Relaxed surfaces of Ba11Ga9C60 (Amm2)

Miller indices refer to the conventional cell with roughly a = 15.2 Å, b = 21.5 Å, c = 7.5 Å. A slab's termination, or an adsorbate's site, needn't be the most stable one. Unless it was free, the lattice is the bulk crystal's, which may come from another functional.

A (100) slab (22 Ba, 120 C and 18 Ga atoms, net moment 1.7 μB), relaxed in r2SCAN+rVV10:
160
Lattice="7.455 0 0 0 21.4725 0 0 0 31.1153" pbc="T T F"
Ba 3.749 10.736 8.043
Ba 0.044 8.495 8.057
Ba 0.044 12.977 8.057
C 1.25 0.712 10.42
C 3.726 0.71 10.418
C 6.214 0.712 10.407
C 0.006 1.425 10.409
C 2.488 1.421 10.418
C 4.97 1.425 10.41
C 0.004 2.851 10.421
C 2.488 2.851 10.404
C 4.972 2.852 10.424
C 1.248 3.564 10.415
C 3.729 3.566 10.412
C 6.215 3.567 10.441
C 1.247 4.995 10.436
C 3.73 4.997 10.429
C 2.49 5.71 10.449
C 2.49 15.762 10.449
C 1.247 16.478 10.436
C 3.73 16.475 10.429
C 1.248 17.908 10.415
C 3.729 17.907 10.412
C 6.215 17.906 10.441
C 0.004 18.621 10.421
C 2.488 18.622 10.404
C 4.972 18.621 10.424
C 0.006 20.047 10.409
C 4.97 20.047 10.41
C 2.488 20.052 10.418
C 1.25 20.761 10.42
C 3.726 20.762 10.418
C 6.214 20.76 10.407
C 6.215 4.995 10.458
C 0.003 5.706 10.467
C 4.971 5.712 10.465
C 0.004 7.141 10.534
C 2.493 7.141 10.525
C 4.97 7.145 10.485
C 3.732 7.861 10.52
C 6.213 7.866 10.529
C 3.732 13.612 10.52
C 6.213 13.607 10.529
C 0.004 14.332 10.534
C 2.493 14.331 10.525
C 4.97 14.328 10.485
C 0.003 15.767 10.467
C 4.971 15.76 10.465
C 6.215 16.477 10.458
C 1.248 7.861 10.577
C 1.244 9.297 10.564
C 3.737 9.298 10.566
C 6.218 9.302 10.583
C 0.001 10.02 10.584
C 2.49 10.02 10.558
C 4.977 10.019 10.591
C 0.001 11.452 10.584
C 2.49 11.453 10.558
C 4.977 11.453 10.591
C 1.244 12.176 10.564
C 3.737 12.175 10.566
C 6.218 12.171 10.583
C 1.248 13.611 10.577
Ba 2.513 4.317 13.122
Ba 2.513 17.155 13.122
Ba 6.248 2.022 13.187
Ba 6.232 6.543 13.158
Ba 2.481 8.744 13.241
Ba 2.481 12.729 13.241
Ba 6.232 14.93 13.158
Ba 6.248 19.45 13.187
Ga 4.458 0 15.412
Ga 1.288 1.853 15.55
Ga 3.696 2.255 15.485
Ga 0.056 4.181 15.491
Ga 5.015 4.348 15.503
Ga 5.015 17.124 15.503
Ga 0.056 17.292 15.491
Ga 3.696 19.217 15.485
Ga 1.288 19.619 15.55
Ga 1.287 6.388 15.613
Ga 3.783 6.555 15.624
Ga 7.423 8.481 15.63
Ga 5.015 8.883 15.565
Ga 5.015 12.59 15.565
Ga 7.423 12.992 15.63
Ga 3.783 14.917 15.624
Ga 1.287 15.085 15.613
Ga 0.731 10.736 15.703
Ba 6.209 1.992 17.874
Ba 2.52 8.714 17.928
Ba 2.52 12.759 17.928
Ba 6.209 19.48 17.874
Ba 2.504 4.194 17.957
Ba 6.241 6.419 17.993
Ba 6.241 15.054 17.993
Ba 2.504 17.279 17.957
C 1.25 0.717 20.524
C 3.728 0.716 20.531
C 0.009 1.439 20.549
C 2.49 1.434 20.532
C 4.976 2.875 20.538
C 4.976 18.597 20.538
C 0.009 20.034 20.549
C 2.49 20.038 20.532
C 1.25 20.756 20.524
C 3.728 20.756 20.531
C 6.218 0.716 20.557
C 4.971 1.44 20.551
C 0.005 2.875 20.595
C 2.485 2.87 20.586
C 1.242 3.591 20.63
C 3.731 3.595 20.581
C 6.221 3.595 20.591
C 3.731 5.031 20.649
C 3.731 16.442 20.649
C 1.242 17.881 20.63
C 3.731 17.877 20.581
C 6.221 17.877 20.591
C 0.005 18.597 20.595
C 2.485 18.602 20.586
C 4.971 20.033 20.551
C 6.218 20.756 20.557
C 1.244 5.024 20.651
C 6.217 5.026 20.666
C 0.002 5.739 20.686
C 2.487 5.741 20.657
C 4.974 5.742 20.679
C 0.002 7.171 20.703
C 2.488 7.17 20.675
C 4.975 7.172 20.7
C 1.244 7.885 20.691
C 3.731 7.885 20.694
C 6.216 7.886 20.711
C 1.243 9.311 20.705
C 3.733 9.311 20.706
C 6.215 9.315 20.698
C 2.487 10.024 20.709
C 4.978 10.024 20.695
C 7.454 10.026 20.698
C 2.487 11.449 20.709
C 4.978 11.448 20.695
C 7.454 11.447 20.698
C 1.243 12.161 20.705
C 3.733 12.162 20.706
C 6.215 12.157 20.698
C 1.244 13.588 20.691
C 3.731 13.587 20.694
C 6.216 13.587 20.711
C 0.002 14.302 20.703
C 2.488 14.303 20.675
C 4.975 14.301 20.7
C 0.002 15.733 20.686
C 2.487 15.732 20.657
C 4.974 15.731 20.679
C 1.244 16.449 20.651
C 6.217 16.446 20.666
Ba 0.022 0 23.073
Ba 3.771 2.241 23.058
Ba 3.771 19.232 23.058

A (100) slab (11 Ba, 60 C and 9 Ga atoms, net moment 1.4 μB), relaxed in r2SCAN+rVV10 with the first 13 atoms held:
80
Lattice="7.455 0 0 3.7275 10.7363 0 0 0 28.5706" pbc="T T F"
Ba 2.506 4.248 13.129
Ba 6.234 6.488 13.129
Ba 6.221 2.018 13.207
Ba 9.949 8.718 13.207
Ga 4.452 0 15.558
Ga 1.286 1.844 15.558
Ga 3.694 2.256 15.558
Ga 7.506 4.178 15.558
Ga 5.011 4.356 15.558
Ga 8.739 6.38 15.558
Ga 3.779 6.558 15.558
Ga 7.421 8.48 15.558
Ga 5.014 8.892 15.558
Ba 0.034 0 7.968
Ba 3.766 2.301 7.984
Ba 7.493 8.435 7.984
C 1.254 0.716 10.529
C 3.732 0.716 10.517
C 6.222 0.716 10.501
C 2.495 1.429 10.522
C 4.975 1.434 10.504
C 7.468 1.434 10.514
C 2.489 2.863 10.493
C 4.98 2.867 10.529
C 7.463 2.868 10.48
C 1.247 3.582 10.457
C 3.736 3.586 10.506
C 6.224 3.584 10.489
C 3.735 5.016 10.453
C 6.22 5.011 10.461
C 8.705 5.008 10.458
C 2.493 5.726 10.461
C 4.977 5.728 10.458
C 7.462 5.72 10.453
C 2.497 7.152 10.489
C 4.975 7.154 10.457
C 7.463 7.15 10.506
C 3.736 7.868 10.48
C 6.217 7.873 10.493
C 8.707 7.869 10.529
C 3.741 9.302 10.514
C 6.222 9.307 10.522
C 8.702 9.303 10.504
C 4.982 10.02 10.529
C 7.46 10.02 10.517
C 9.95 10.02 10.501
Ba 6.232 1.997 17.86
Ba 9.96 8.739 17.86
Ba 2.507 4.248 17.955
Ba 6.235 6.488 17.955
C 1.246 0.714 20.63
C 3.723 0.714 20.633
C 6.211 0.715 20.645
C 2.484 1.425 20.638
C 4.966 1.428 20.643
C 7.458 1.429 20.643
C 4.968 2.861 20.642
C 7.455 2.861 20.643
C 6.212 3.576 20.636
C 9.94 7.16 20.636
C 3.728 7.875 20.643
C 8.696 7.876 20.642
C 3.73 9.308 20.643
C 6.212 9.311 20.638
C 8.693 9.308 20.643
C 4.973 10.022 20.63
C 7.45 10.023 20.633
C 9.939 10.022 20.645
C 2.484 2.859 20.671
C 1.243 3.574 20.665
C 3.726 3.574 20.667
C 3.726 5.011 20.668
C 6.212 5.012 20.664
C 8.697 5.011 20.666
C 2.484 5.724 20.664
C 4.97 5.725 20.666
C 7.454 5.725 20.668
C 4.971 7.162 20.665
C 7.453 7.162 20.667
C 6.212 7.877 20.671

A (031) slab (33 Ba, 180 C and 27 Ga atoms, net moment 1.2 μB), relaxed in r2SCAN+rVV10 with the first 108 atoms held:
240
Lattice="15.5022 0 0 0 15.3153 0 0 0 31.2889" pbc="T T F"
C 5.774 2.614 12.375
C 10.945 2.596 12.374
Ba 0.628 5.229 12.42
Ba 0.628 10.086 12.42
C 5.774 12.701 12.375
C 10.945 12.719 12.374
C 14.714 2.545 12.715
C 4.379 2.618 12.722
C 4.379 12.697 12.722
C 14.714 12.771 12.715
Ba 9.608 0 12.794
Ga 9.653 7.658 12.771
C 13.325 2.547 13.063
C 8.162 2.616 13.063
C 8.162 12.699 13.063
C 13.325 12.768 13.063
Ga 3.173 7.658 13.309
C 1.6 2.596 13.405
C 6.767 2.614 13.408
Ba 11.89 5.229 13.385
Ba 11.89 10.086 13.385
C 1.6 12.719 13.405
C 6.767 12.701 13.408
Ba 5.384 0 13.742
C 0.203 2.599 13.747
C 0.203 12.716 13.747
C 10.546 2.599 13.756
C 10.546 12.716 13.756
C 3.978 2.635 14.099
C 9.152 2.626 14.1
Ga 14.248 7.658 14.077
C 3.978 12.68 14.099
C 9.152 12.689 14.1
Ba 7.666 5.307 14.35
Ba 7.666 10.009 14.35
C 2.591 2.636 14.443
C 12.925 2.551 14.44
C 2.591 12.679 14.443
C 12.925 12.764 14.44
Ba 1.126 0 14.723
Ga 1.151 7.658 14.68
C 11.537 2.545 14.788
C 6.363 2.618 14.789
C 6.363 12.697 14.789
C 11.537 12.771 14.788
C 4.971 2.635 15.133
C 15.305 2.626 15.126
C 4.971 12.68 15.133
C 15.305 12.689 15.126
Ga 10.157 7.658 15.198
C 8.75 2.58 15.478
C 13.911 2.58 15.472
C 8.75 12.736 15.478
C 13.911 12.736 15.472
C 2.192 2.64 15.815
C 7.359 2.571 15.82
C 2.192 12.676 15.815
C 7.359 12.745 15.82
Ga 12.572 7.658 15.933
Ga 5.727 7.658 15.969
C 11.133 2.547 16.162
C 0.798 2.616 16.158
C 0.798 12.699 16.158
C 11.133 12.768 16.162
C 4.571 2.636 16.505
C 9.741 2.551 16.506
C 4.571 12.679 16.505
C 9.741 12.764 16.506
Ba 14.995 5.307 16.601
Ba 14.995 10.009 16.601
C 3.184 2.64 16.847
C 13.513 2.571 16.848
Ga 2.166 7.658 16.832
Ga 8.235 7.658 16.798
C 3.184 12.676 16.847
C 13.513 12.745 16.848
C 6.959 2.548 17.194
C 12.124 2.548 17.192
C 6.959 12.767 17.194
C 12.124 12.767 17.192
C 0.397 2.614 17.538
C 5.568 2.596 17.537
C 0.397 12.701 17.538
C 5.568 12.719 17.537
Ba 10.752 5.229 17.583
Ba 10.752 10.086 17.583
C 9.337 2.545 17.878
C 14.503 2.618 17.885
Ga 4.276 7.658 17.934
C 14.503 12.697 17.885
C 9.337 12.771 17.878
Ba 4.231 0 17.957
C 7.947 2.547 18.226
C 2.784 2.616 18.226
C 2.784 12.699 18.226
C 7.947 12.768 18.226
Ba 6.512 5.229 18.549
Ga 13.297 7.658 18.472
Ba 6.512 10.086 18.549
C 1.389 2.614 18.572
C 11.724 2.596 18.568
C 1.389 12.701 18.572
C 11.724 12.719 18.568
Ba 0.007 0 18.905
C 5.169 2.599 18.919
C 10.327 2.599 18.91
C 5.169 12.716 18.919
C 10.327 12.716 18.91
Ba 10.718 0 7.534
Ba 2.084 5.043 7.623
Ba 2.084 10.272 7.623
C 13.513 2.568 8.018
C 13.513 12.747 8.018
C 12.245 2.289 8.284
C 12.245 13.026 8.284
C 6.906 2.561 8.416
C 6.906 12.754 8.416
Ga 4.327 7.658 8.55
C 5.701 2.765 8.687
C 0.379 3.234 8.662
C 0.379 12.082 8.662
C 5.701 12.55 8.687
C 9.378 2.132 8.924
Ba 12.956 5.18 8.94
Ba 12.956 10.135 8.94
C 9.378 13.184 8.924
C 14.572 2.778 8.959
C 14.572 12.538 8.959
C 8.057 2.445 9.253
C 2.777 3.177 9.343
C 2.777 12.138 9.343
C 8.057 12.87 9.253
Ga 6.679 7.658 9.481
C 11.751 2.366 9.635
Ga 0.062 7.658 9.607
C 11.751 12.95 9.635
Ba 6.368 0 9.653
C 1.378 3.028 9.672
C 1.378 12.287 9.672
C 10.335 2.331 9.963
C 5.127 2.726 9.978
Ga 9.205 7.658 10.003
C 5.127 12.589 9.978
C 10.335 12.984 9.963
C 14.135 2.582 10.33
C 3.727 2.794 10.302
C 3.727 12.522 10.302
C 14.135 12.734 10.33
Ga 2.464 7.658 10.379
C 7.572 2.613 10.644
C 7.572 12.702 10.644
C 12.742 2.499 10.664
C 12.742 12.816 10.664
C 0.997 2.649 11.012
C 6.176 2.65 10.989
Ga 11.44 7.658 10.963
C 0.997 12.666 11.012
C 6.176 12.665 10.989
Ba 4.81 5.367 11.226
Ba 4.81 9.949 11.226
C 9.951 2.563 11.334
C 9.951 12.752 11.334
C 15.121 2.569 11.353
C 15.121 12.746 11.353
Ga 13.839 7.658 11.497
C 3.374 2.611 11.692
C 8.562 2.593 11.678
C 3.374 12.704 11.692
C 8.562 12.722 11.678
Ga 7.343 7.658 11.866
C 12.336 2.523 12.04
C 1.996 2.578 12.031
C 1.996 12.737 12.031
C 12.336 12.792 12.04
Ga 0.227 7.658 18.933
C 3.778 2.612 19.254
C 14.098 2.589 19.259
C 3.778 12.703 19.254
C 14.098 12.726 19.259
Ga 8.879 7.658 19.406
C 12.721 2.545 19.6
C 7.549 2.6 19.603
C 7.549 12.715 19.603
C 12.721 12.77 19.6
Ba 2.418 5.263 19.84
Ba 2.418 10.052 19.84
C 0.974 2.56 19.946
C 0.974 12.756 19.946
C 6.166 2.613 19.952
Ga 11.376 7.658 19.995
C 6.166 12.702 19.952
C 15.089 2.499 20.288
C 9.938 2.637 20.288
C 9.938 12.678 20.288
C 15.089 12.817 20.288
C 3.37 2.575 20.636
C 8.54 2.686 20.629
Ga 4.825 7.658 20.57
C 8.54 12.629 20.629
C 3.37 12.74 20.636
C 12.355 2.337 20.986
C 1.97 2.479 20.964
C 1.97 12.837 20.964
C 12.355 12.978 20.986
Ga 13.647 7.658 21.061
C 10.944 2.57 21.32
C 5.778 2.815 21.326
C 5.778 12.5 21.326
C 10.944 12.746 21.32
Ga 0.658 7.658 21.422
Ga 7.23 7.658 21.365
C 14.699 2.092 21.623
C 4.36 2.758 21.647
C 4.36 12.557 21.647
C 14.699 13.223 21.623
C 13.296 1.876 21.942
C 13.296 13.44 21.942
C 8.096 2.87 22.003
Ba 9.88 5.39 21.991
Ba 9.88 9.925 21.991
C 8.096 12.446 22.003
C 1.514 2.335 22.34
C 6.733 3.064 22.341
C 6.733 12.251 22.341
C 1.514 12.98 22.34
Ga 2.986 7.658 22.391
Ba 11.147 0 22.56
C 0.188 1.975 22.646
C 0.188 13.34 22.646
C 10.463 2.689 22.669
C 10.463 12.627 22.669
C 9.181 2.882 22.943
C 9.181 12.433 22.943
C 3.84 2.88 22.985
C 3.84 12.435 22.985
C 2.597 2.6 23.217
C 2.597 12.715 23.217
Ba 5.368 5.114 23.411
Ba 5.368 10.202 23.411
Ba 14.548 0 23.975

A (010) slab (22 Ba, 120 C and 18 Ga atoms, net moment 7.4 μB), relaxed in r2SCAN+rVV10 with the first 66 atoms held:
160
Lattice="14.9101 0 0 0 15.3153 0 0 0 26.5509" pbc="T T F"
C 1.247 2.547 11.386
C 3.732 2.545 11.38
C 8.702 2.547 11.386
C 11.187 2.545 11.38
C 6.217 2.551 11.384
C 13.672 2.551 11.384
C 1.247 12.768 11.386
C 3.732 12.771 11.38
C 6.217 12.764 11.384
C 8.702 12.768 11.386
C 11.187 12.771 11.38
C 13.672 12.764 11.384
Ga 5.011 7.658 12.039
Ga 12.466 7.658 12.039
Ba 2.506 5.229 12.147
Ba 9.961 5.229 12.147
Ba 2.506 10.086 12.147
Ba 9.961 10.086 12.147
Ga 0.051 7.658 12.217
Ga 7.506 7.658 12.217
C 1.246 2.548 12.815
C 8.701 2.548 12.815
C 3.732 2.599 12.81
C 6.22 2.58 12.812
C 11.187 2.599 12.81
C 13.675 2.58 12.812
C 3.732 12.716 12.81
C 6.22 12.736 12.812
C 11.187 12.716 12.81
C 13.675 12.736 12.812
C 1.246 12.767 12.815
C 8.701 12.767 12.815
C 0.005 2.571 13.529
C 2.487 2.596 13.531
C 4.976 2.626 13.528
C 7.46 2.571 13.529
C 9.942 2.596 13.531
C 12.431 2.626 13.528
C 0.005 12.745 13.529
C 2.487 12.719 13.531
C 4.976 12.689 13.528
C 7.46 12.745 13.529
C 9.942 12.719 13.531
C 12.431 12.689 13.528
Ga 3.694 7.658 14.139
Ga 11.149 7.658 14.139
Ba 3.742 0 14.154
Ba 11.197 0 14.154
Ba 6.221 5.307 14.377
Ba 13.676 5.307 14.377
Ba 6.221 10.009 14.377
Ba 13.676 10.009 14.377
Ga 1.286 7.658 14.551
Ga 8.741 7.658 14.551
C 0.01 2.618 14.963
C 2.491 2.636 14.966
C 4.972 2.616 14.961
C 7.465 2.618 14.963
C 9.946 2.636 14.966
C 12.427 2.616 14.961
C 0.01 12.697 14.963
C 2.491 12.679 14.966
C 4.972 12.699 14.961
C 7.465 12.697 14.963
C 9.946 12.679 14.966
C 12.427 12.699 14.961
Ba 0.006 0 7.234
Ba 7.48 5.048 7.436
Ba 7.48 10.267 7.436
C 1.247 2.195 8.509
C 13.677 2.264 8.492
C 1.247 13.12 8.509
C 13.677 13.051 8.492
C 3.733 2.624 8.649
C 11.196 2.718 8.65
C 6.222 3.056 8.562
C 8.7 3.08 8.57
C 8.7 12.236 8.57
C 6.222 12.259 8.562
C 11.196 12.597 8.65
C 3.733 12.691 8.649
C 0.008 2.334 9.231
C 2.466 2.455 9.22
C 12.454 2.47 9.217
C 4.997 2.747 9.236
C 9.922 2.785 9.238
C 9.922 12.53 9.238
C 4.997 12.568 9.236
C 12.454 12.845 9.217
C 2.466 12.861 9.22
C 0.008 12.981 9.231
C 7.457 2.873 9.272
Ba 13.653 5.146 9.327
Ba 13.653 10.169 9.327
C 7.457 12.442 9.272
Ga 1.014 7.658 9.847
Ga 8.524 7.658 9.827
Ga 11.034 7.658 9.955
Ga 3.404 7.658 10.19
C 0.006 2.527 10.678
C 2.485 2.523 10.676
C 12.435 2.537 10.68
C 4.981 2.584 10.68
C 7.458 2.607 10.69
C 9.94 2.567 10.678
C 4.981 12.732 10.68
C 7.458 12.709 10.69
C 9.94 12.748 10.678
C 0.006 12.788 10.678
C 2.485 12.793 10.676
C 12.435 12.778 10.68
C 6.22 2.543 15.648
C 6.22 12.772 15.648
C 13.674 2.522 15.658
C 1.25 2.578 15.674
C 3.727 2.589 15.678
C 8.706 2.594 15.683
C 11.18 2.571 15.672
C 1.25 12.737 15.674
C 3.727 12.726 15.678
C 8.706 12.721 15.683
C 11.18 12.744 15.672
C 13.674 12.793 15.658
Ga 12.535 7.658 16.437
Ga 5.041 7.658 16.476
Ga 2.493 7.658 16.648
Ga 10.002 7.658 16.647
C 3.721 2.339 17.116
C 11.169 2.321 17.105
C 13.675 2.323 17.094
C 6.218 2.428 17.084
C 1.251 2.456 17.127
C 8.7 2.472 17.141
C 8.7 12.843 17.141
C 1.251 12.859 17.127
C 6.218 12.887 17.084
C 3.721 12.976 17.116
C 11.169 12.994 17.105
C 13.675 12.992 17.094
C 4.983 2.182 17.79
C 9.926 2.2 17.825
C 12.427 2.178 17.795
C 2.488 2.257 17.831
C 14.903 2.384 17.835
C 7.435 2.52 17.841
C 7.435 12.795 17.841
C 14.903 12.932 17.835
C 2.488 13.058 17.831
C 4.983 13.133 17.79
C 9.926 13.115 17.825
C 12.427 13.137 17.795
Ba 6.668 0 18.642
Ga 4.128 7.658 18.73
Ga 11.778 7.658 18.731
Ba 1.3 0 18.907
Ba 13.31 4.262 19.048
Ba 13.31 11.054 19.048
Ba 11.186 0 19.07
Ba 5.602 4.296 19.057
Ba 5.602 11.019 19.057

A (120) slab (22 Ba, 120 C and 18 Ga atoms, net moment 0.2 μB), relaxed in r2SCAN+rVV10 with the first 80 atoms held:
160
Lattice="7.455 0 0 3.7275 18.7036 0 0 0 33.0549" pbc="T T F"
C 2.493 6.218 12.276
C 4.973 6.194 12.297
C 7.459 6.233 12.264
Ga 8.18 12.433 12.296
C 7.459 18.633 12.328
C 9.948 18.648 12.315
C 4.973 18.672 12.294
Ba 9.949 15.517 12.599
C 8.703 6.667 12.836
C 3.733 6.623 12.869
C 6.214 6.644 12.856
C 1.247 0.79 13.464
C 3.732 0.795 13.467
C 6.217 0.787 13.467
Ga 5.014 13.492 13.805
C 7.459 1.2 14.045
C 3.737 7.484 14.015
C 6.218 7.501 14.008
C 8.699 7.482 14.016
C 2.489 1.198 14.053
C 4.975 1.202 14.051
Ga 7.421 13.728 14.143
Ba 6.234 16.86 14.38
C 2.49 7.892 14.604
C 4.98 7.909 14.591
C 7.456 7.913 14.59
Ba 7.469 4.876 14.856
C 2.493 1.994 15.238
C 4.973 2.021 15.222
C 7.459 1.977 15.247
Ba 2.494 11.667 15.298
Ga 3.779 14.832 15.717
C 3.733 2.413 15.82
C 6.214 2.393 15.836
C 2.49 8.714 15.778
C 4.98 8.732 15.766
C 7.456 8.735 15.762
C 1.248 2.367 15.851
Ga 8.739 14.934 15.862
Ba 9.961 18.146 16.215
C 6.218 9.142 16.348
C 3.737 9.129 16.361
C 8.699 9.128 16.364
Ba 3.718 6.163 16.691
C 1.244 3.198 17.019
C 3.737 3.197 17.021
C 6.218 3.184 17.034
Ba 6.234 12.883 17.168
C 6.214 9.933 17.547
C 8.703 9.959 17.532
Ga 5.011 16.096 17.52
C 2.49 3.611 17.605
C 4.98 3.593 17.617
C 7.456 3.591 17.62
C 3.733 9.913 17.563
Ga 7.506 16.198 17.666
Ba 2.494 0.659 18.085
C 2.493 10.332 18.145
C 7.459 10.349 18.135
C 4.973 10.304 18.16
Ba 7.469 7.449 18.526
C 2.49 4.434 18.778
C 4.98 4.417 18.791
C 7.456 4.412 18.792
Ba 9.961 14.169 19.002
Ga 3.694 17.301 19.24
C 2.489 11.128 19.33
C 4.975 11.124 19.331
C 7.459 11.125 19.337
C 1.244 4.844 19.367
C 3.737 4.841 19.367
C 6.218 4.825 19.375
Ga 8.741 17.538 19.577
C 3.732 11.531 19.915
C 6.217 11.538 19.915
C 8.702 11.536 19.919
C 1.248 5.658 20.547
C 3.733 5.703 20.514
C 6.214 5.681 20.527
Ba 6.221 15.512 20.784
Ba 4.585 5.669 8.122
Ba 2.584 12.808 8.353
C 3.737 15.182 8.674
C 8.724 15.172 8.666
C 6.228 15.355 8.698
C 7.443 3.677 8.836
Ba 3.699 0.876 8.912
C 2.454 3.262 9.142
C 4.957 15.773 9.099
C 7.5 15.762 9.104
C 9.955 15.762 9.113
C 5.013 3.175 9.227
Ga 5.654 10.455 9.291
Ba 7.431 1.302 9.522
C 1.242 3.966 9.502
C 6.225 3.896 9.575
C 3.718 3.647 9.767
Ga 3.957 8.857 9.798
Ba 8.246 7.852 9.952
C 4.98 16.832 10.108
C 7.47 16.808 10.131
C 9.952 16.877 10.061
Ga 7.725 11.047 10.374
C 1.247 4.841 10.65
C 3.74 17.301 10.636
C 6.223 17.291 10.641
C 8.708 17.329 10.617
C 3.726 4.73 10.734
C 6.211 4.832 10.67
C 2.488 5.276 11.207
C 4.968 5.255 11.232
C 7.458 5.3 11.19
Ga 2.467 10.548 11.445
C 6.218 18.248 11.721
C 8.704 18.23 11.743
C 3.736 18.188 11.77
Ba 5.528 10.282 12.936
C 2.494 6.14 21.066
C 7.459 6.094 21.113
C 4.972 6.155 21.053
C 3.727 12.324 21.106
C 6.217 12.34 21.097
C 8.697 12.331 21.105
Ga 4.263 0.681 21.183
Ba 0.985 2.624 21.198
Ga 10.502 18.31 21.399
C 9.937 12.748 21.68
C 4.972 12.758 21.668
C 7.458 12.758 21.672
C 2.49 7.052 22.148
C 4.977 7.068 22.153
C 7.461 7.062 22.169
C 3.734 7.476 22.698
C 6.22 7.523 22.727
C 8.702 7.514 22.693
C 9.933 13.752 22.708
C 4.968 13.708 22.751
C 7.455 13.7 22.755
Ga 3.984 2.532 22.873
Ga 6.118 1.327 23.194
C 3.724 14.275 23.175
C 8.688 14.282 23.171
C 6.212 14.208 23.257
C 3.741 8.341 23.848
C 8.692 8.425 23.81
Ba 6.115 4.986 23.993
C 6.23 8.223 24.011
C 3.744 15.476 24
C 6.206 15.462 24.006
C 8.66 15.495 23.985
Ga 2.435 4.111 24.126
C 2.501 8.96 24.274
Ba 4.153 11.086 24.263
C 9.93 15.986 24.291
C 4.969 16.114 24.338
C 7.432 16.144 24.318
C 4.945 8.584 24.594
C 7.505 8.559 24.615
Ba 6.108 18.502 24.587
Ba 2.216 7.568 26.266

A (010) slab (11 Ba, 60 C and 9 Ga atoms, net moment 5 μB), relaxed in r2SCAN+rVV10 with the first 33 atoms held:
80
Lattice="7.455 0 0 0 15.3153 0 0 0 26.5509" pbc="T T F"
C 1.247 2.547 11.386
C 3.732 2.545 11.38
C 6.217 2.551 11.384
C 1.247 12.768 11.386
C 3.732 12.771 11.38
C 6.217 12.764 11.384
Ga 5.011 7.658 12.039
Ba 2.506 5.229 12.147
Ba 2.506 10.086 12.147
Ga 0.051 7.658 12.217
C 1.246 2.548 12.815
C 3.732 2.599 12.81
C 6.22 2.58 12.812
C 3.732 12.716 12.81
C 6.22 12.736 12.812
C 1.246 12.767 12.815
C 0.005 2.571 13.529
C 2.487 2.596 13.531
C 4.976 2.626 13.528
C 0.005 12.745 13.529
C 2.487 12.719 13.531
C 4.976 12.689 13.528
Ga 3.694 7.658 14.139
Ba 3.742 0 14.154
Ba 6.221 5.307 14.377
Ba 6.221 10.009 14.377
Ga 1.286 7.658 14.551
C 0.01 2.618 14.963
C 2.491 2.636 14.966
C 4.972 2.616 14.961
C 0.01 12.697 14.963
C 2.491 12.679 14.966
C 4.972 12.699 14.961
Ba 7.448 0 7.121
C 1.238 2.108 8.514
C 6.225 2.169 8.5
C 6.225 13.146 8.5
C 1.238 13.208 8.514
C 3.727 2.255 8.656
C 3.727 13.06 8.656
C 0.006 2.286 9.234
C 2.455 2.311 9.23
C 5.002 2.321 9.229
C 0.006 13.03 9.234
C 2.455 13.004 9.23
C 5.002 12.994 9.229
Ba 6.245 5.101 9.344
Ba 6.245 10.215 9.344
Ga 1.149 7.658 9.914
Ga 3.62 7.658 9.971
C 0.005 2.504 10.678
C 2.483 2.487 10.68
C 4.98 2.507 10.68
C 0.005 12.811 10.678
C 2.483 12.828 10.68
C 4.98 12.808 10.68
C 1.249 2.593 15.672
C 3.728 2.597 15.681
C 6.219 2.556 15.657
C 1.249 12.722 15.672
C 3.728 12.719 15.681
C 6.219 12.76 15.657
Ga 5.042 7.658 16.446
Ga 2.511 7.658 16.666
C 3.722 2.432 17.129
C 1.248 2.481 17.124
C 6.213 2.489 17.1
C 1.248 12.834 17.124
C 6.213 12.826 17.1
C 3.722 12.883 17.129
C 2.48 2.269 17.829
C 4.973 2.453 17.82
C 7.45 2.487 17.838
C 7.45 12.828 17.838
C 4.973 12.863 17.82
C 2.48 13.046 17.829
Ga 4.309 7.658 18.744
Ba 1.174 0 18.854
Ba 5.966 4.31 19.237
Ba 5.966 11.006 19.237
